Relaxed point defects in Ag2HgGeTe2S2 (C2)

Each is one defect in a periodic cell, named by the atoms that it adds and removes. Nearby atoms may have rearranged, and its site needn't be the most stable one. Unless it was free, the lattice is the bulk crystal's, which may come from another functional.

One interstitial Cu atom (Ag12CuGe6Hg6S12Te12, charge +1), loosely relaxed in r2SCAN+rVV10:
49
Lattice="4.1327 -8.8929 5.4029 4.1327 8.8929 5.4029 -5.0205 0 10.7058" pbc="T T T"
S 0.573 -1.421 1.855
Ag 1.763 -2.627 3.657
Ag 1.703 3.215 3.729
Te -0.215 1.242 4.513
Hg 4.052 -0.422 5.432
Hg 4.04 -6.132 5.512
Hg 4.057 5.576 5.487
Te 1.783 -1.775 6.304
Te 1.805 4.194 6.313
Ag -0.054 0.253 7.116
S 4.64 1.446 7.265
S 4.69 -4.353 7.361
S -2.084 -1.321 7.432
Ge 2.954 8.615 8.016
Ge 2.876 -3.293 8.129
Ge 2.89 2.58 8.063
Ag -0.857 -3.012 8.819
S 1.153 -4.5 8.883
S 1.116 1.513 8.909
Ag 5.826 0.346 9.141
Ag -0.773 3.188 9.101
Te 4.075 4.141 9.824
Te 3.892 -1.659 9.894
Te -2.833 1.417 9.988
Hg 1.649 -6.316 10.813
Hg 1.619 -0.356 10.817
Cu 1.249 7.69 10.798
Hg 1.727 4.986 10.882
Te -0.628 -1.834 11.479
Te 5.945 1.32 11.709
Te -0.718 4.162 11.74
Ag 3.862 -2.77 12.391
Ag -2.395 0.109 12.395
Ag 3.928 3.271 12.498
S 2.09 -4.507 12.72
S 2.133 1.476 12.755
Ge 0.304 -3.342 13.407
Ge 0.328 2.553 13.545
Ge 0.267 8.695 13.658
S 5.39 -1.637 14.072
S -1.485 -4.444 14.156
Ag 3.371 -0.092 14.312
S -1.469 1.455 14.256
Te 1.303 -1.772 15.242
Te 1.291 4.218 15.31
Te 3.525 1.105 16.951
Ag 1.624 3.024 17.794
Ag 1.569 -2.65 17.865
S 2.652 -1.406 19.708

One interstitial Cu atom (Ag12CuGe6Hg6S12Te12, charge +3), loosely relaxed in r2SCAN+rVV10:
49
Lattice="4.1327 -8.8929 5.4029 4.1327 8.8929 5.4029 -5.0205 0 10.7058" pbc="T T T"
S 0.478 -1.526 1.983
Ag 1.522 3.2 3.683
Ag 1.73 -2.649 3.786
Te -0.22 1.21 4.62
Te 1.894 4.241 6.232
Te 1.859 -1.589 6.348
S 4.693 -4.392 7.232
S 4.841 1.52 7.245
S -1.941 -1.392 7.256
Ag -0.09 0.315 7.369
Ge 3.084 2.678 7.933
Ge 2.891 -3.318 8.028
Ge 2.906 8.62 8.116
S 1.124 -4.498 8.761
Ag -0.745 -2.833 8.857
Ag 5.795 -0.015 8.926
S 1.381 1.58 8.947
Ag -0.868 2.872 8.981
Te 3.967 -1.883 9.955
Te -2.782 1.118 9.996
Te 3.941 4.171 9.95
Hg 1.639 -6.254 10.738
Hg 1.631 5.793 10.726
Hg 1.642 -0.675 10.761
Cu 1.653 3.098 10.772
Te -0.692 -1.884 11.545
Te 6.054 1.117 11.51
Te -0.66 4.16 11.552
Ag 4.14 2.862 12.524
Ag 4.033 -2.876 12.631
Ag -2.535 -0.04 12.576
S 1.915 1.552 12.565
S 2.141 -4.509 12.731
Ge 0.373 8.615 13.385
Ge 0.381 -3.321 13.47
Ge 0.207 2.664 13.56
S 5.211 -1.395 14.217
Ag 3.366 0.33 14.194
S -1.555 1.506 14.236
S -1.428 -4.379 14.265
Te 1.424 -1.606 15.159
Te 1.403 4.247 15.243
Hg -0.878 -6.245 16.092
Hg -0.864 -0.354 16.1
Hg -0.869 5.601 16.079
Te 3.5 1.23 16.903
Ag 1.534 -2.678 17.72
Ag 1.745 3.226 17.804
S 2.783 -1.513 19.504

One interstitial Cu atom (Ag12CuGe6Hg6S12Te12, charge -1), loosely relaxed in r2SCAN+rVV10:
49
Lattice="4.1327 -8.8929 5.4029 4.1327 8.8929 5.4029 -5.0205 0 10.7058" pbc="T T T"
S 0.511 -1.423 1.84
Ag 1.777 -2.596 3.618
Te -0.332 1.365 4.517
Hg 3.925 5.438 5.371
Hg 4.099 -0.819 5.718
Te 1.69 -1.957 6.299
Te 1.741 4.237 6.536
Ag 0.02 0.195 6.998
S -1.993 -1.423 7.13
S 4.651 1.331 7.24
Ge 2.52 -4.033 7.952
Ge 2.912 8.64 8.024
Ge 2.916 2.454 8.081
Ag -0.773 2.989 8.828
S 1.184 1.32 8.882
S 0.505 -4.431 9.015
Ag -1.117 -2.466 9.154
Ag 5.67 0.031 9.151
Ag 4.807 -4.986 9.431
Te 3.846 -2.072 9.691
Te 4.157 4.085 9.734
Te -2.694 1.138 9.803
Hg 1.384 -6.275 10.611
Hg 1.966 5.512 10.683
Hg 1.806 -0.584 10.781
Te -0.313 4.138 11.402
Te 6.085 1.327 11.575
Te -0.602 -1.645 11.69
Ag 3.923 -2.457 12.433
Ag 4.075 3.202 12.362
Ag -2.556 0.213 12.505
S 2.165 -4.426 12.605
S 2.24 1.46 12.614
Cu -2.525 2.87 13.116
Ge 0.376 -3.374 13.407
Ge 0.495 2.62 13.392
Ge 0.363 8.527 13.399
S -1.417 -4.452 14.154
S 5.337 -1.448 14.232
S -1.278 1.536 14.241
Ag 3.435 0.193 14.364
Te 1.37 -1.653 15.141
Te 1.274 4.271 15.275
Hg -0.735 -6.251 16.135
Te 3.377 1.147 17.007
Ag 2.087 -2.685 17.588
S 0.332 -4.533 17.694
Ag 1.494 3.13 17.792
S 2.735 -1.485 19.62

One interstitial Cu atom (Ag12CuGe6Hg6S12Te12, atomic moments summing to 0.7 μB), loosely relaxed in r2SCAN+rVV10:
49
Lattice="4.1327 -8.8929 5.4029 4.1327 8.8929 5.4029 -5.0205 0 10.7058" pbc="T T T"
Cu 0.279 0.39 0.598
S 0.372 -1.503 1.874
Ag 1.663 3 3.569
Ag 1.767 -2.506 3.703
Te -0.277 1.186 4.547
Hg 4.141 -0.418 5.487
Te 1.882 4.093 6.185
Te 1.849 -1.722 6.352
S -1.965 -1.49 7.172
Ag -0.066 0.232 7.167
S 4.697 -4.395 7.329
S 4.657 1.453 7.363
Ge 2.896 -3.331 8.132
Ge 2.89 2.621 8.088
Ge 2.683 8.488 8.202
S 1.122 -4.489 8.847
Ag -0.802 -2.825 8.896
S 1.109 1.543 8.91
Ag 5.802 0.124 9.138
Ag -0.747 3.276 9.118
Te 3.928 4.308 9.807
Te -2.696 1.139 9.884
Te 3.881 -1.782 9.987
Hg 1.571 5.454 10.749
Hg 1.6 -6.327 10.771
Hg 1.674 -0.317 10.771
Te -0.577 -1.772 11.508
Te 6.049 1.249 11.686
Te -0.698 4.186 11.724
Ag 4.066 3.289 12.364
Ag 4.114 -2.967 12.524
Ag -2.421 -0.021 12.617
S 2.217 1.534 12.631
S 2.115 -4.525 12.702
Ge 0.387 -3.29 13.397
Ge 0.408 2.578 13.448
Ge 0.425 8.516 13.404
S -1.483 -4.326 14.122
S 5.042 -1.564 14.339
S -1.347 1.457 14.281
Ag 3.247 0.232 14.455
Te 1.374 -1.741 15.261
Te 1.45 4.148 15.252
Hg -0.865 -5.991 15.935
Hg -0.869 5.43 16.045
Te 3.471 1.218 17.051
Ag 1.519 3.125 17.844
Ag 1.537 -2.661 17.88
S 2.79 -1.47 19.65

One interstitial Cu atom (Ag12CuGe6Hg6S12Te12, charge +2, atomic moments summing to 0.7 μB), relaxed in r2SCAN+rVV10:
49
Lattice="4.1327 -8.8929 5.4029 4.1327 8.8929 5.4029 -5.0205 0 10.7058" pbc="T T T"
S 0.489 -1.537 1.975
Ag 1.577 3.206 3.654
Ag 1.753 -2.626 3.806
Te -0.22 1.227 4.564
Te 1.895 4.221 6.233
Te 1.855 -1.602 6.366
S 4.697 -4.388 7.225
S -1.935 -1.405 7.247
Ag -0.103 0.371 7.279
S 4.82 1.512 7.253
Ge 2.898 -3.331 8.035
Ge 3.066 2.669 7.958
Ge 2.898 8.574 8.118
S 1.129 -4.495 8.775
Ag -0.752 -2.826 8.893
Ag 5.816 0.033 8.967
S 1.37 1.543 8.95
Ag -0.83 2.902 8.969
Te 3.976 -1.868 9.936
Te -2.777 1.13 9.948
Te 3.936 4.183 9.943
Hg 1.641 -6.277 10.747
Hg 1.625 5.769 10.74
Hg 1.64 -0.702 10.762
Cu 1.643 3.069 10.768
Te -0.704 -1.88 11.561
Te 6.051 1.129 11.56
Te -0.669 4.164 11.559
Ag -2.544 0.007 12.537
Ag 4.103 2.898 12.527
Ag 4.051 -2.863 12.59
S 1.914 1.525 12.559
S 2.144 -4.499 12.719
Ge 0.373 8.577 13.386
Ge 0.378 -3.332 13.465
Ge 0.213 2.658 13.545
S 5.201 -1.412 14.236
S -1.537 1.492 14.239
S -1.424 -4.385 14.271
Ag 3.389 0.389 14.252
Te 1.428 -1.603 15.133
Te 1.396 4.233 15.244
Hg -0.875 -6.269 16.1
Hg -0.863 -0.379 16.111
Hg -0.869 5.596 16.09
Te 3.496 1.24 16.947
Ag 1.525 -2.642 17.687
Ag 1.698 3.234 17.822
S 2.774 -1.528 19.517
